Relaxed crystal structures

Ti2FeAl (Fm-3m), relaxed in PBEsol:
{"group": "Fm-3m", "cell": {"a": 6.108}, "sites": [["Al", "4a", 0, 0, 0], ["Fe", "4b", 0.5, 0.5, 0.5], ["Ti", "8c", 0.25, 0.25, 0.25]]}

Ti15Mo6Al7 (R-3), relaxed in PBEsol:
{"group": "R-3", "cell": {"a": 11.786, "c": 10.92}, "sites": [["Ti", "3a", 0, 0, 0], ["Mo", "18f", 0.1424, 0.4289, 0.0008], ["Al", "3b", 0, 0, 0.5], ["Al", "18f", 0.1463, 0.4301, 0.5018], ["Ti", "6c", 0, 0, 0.2549], ["Ti", "18f", 0.1424, 0.4286, 0.2505], ["Ti", "18f", 0.1391, 0.423, 0.7519]]}
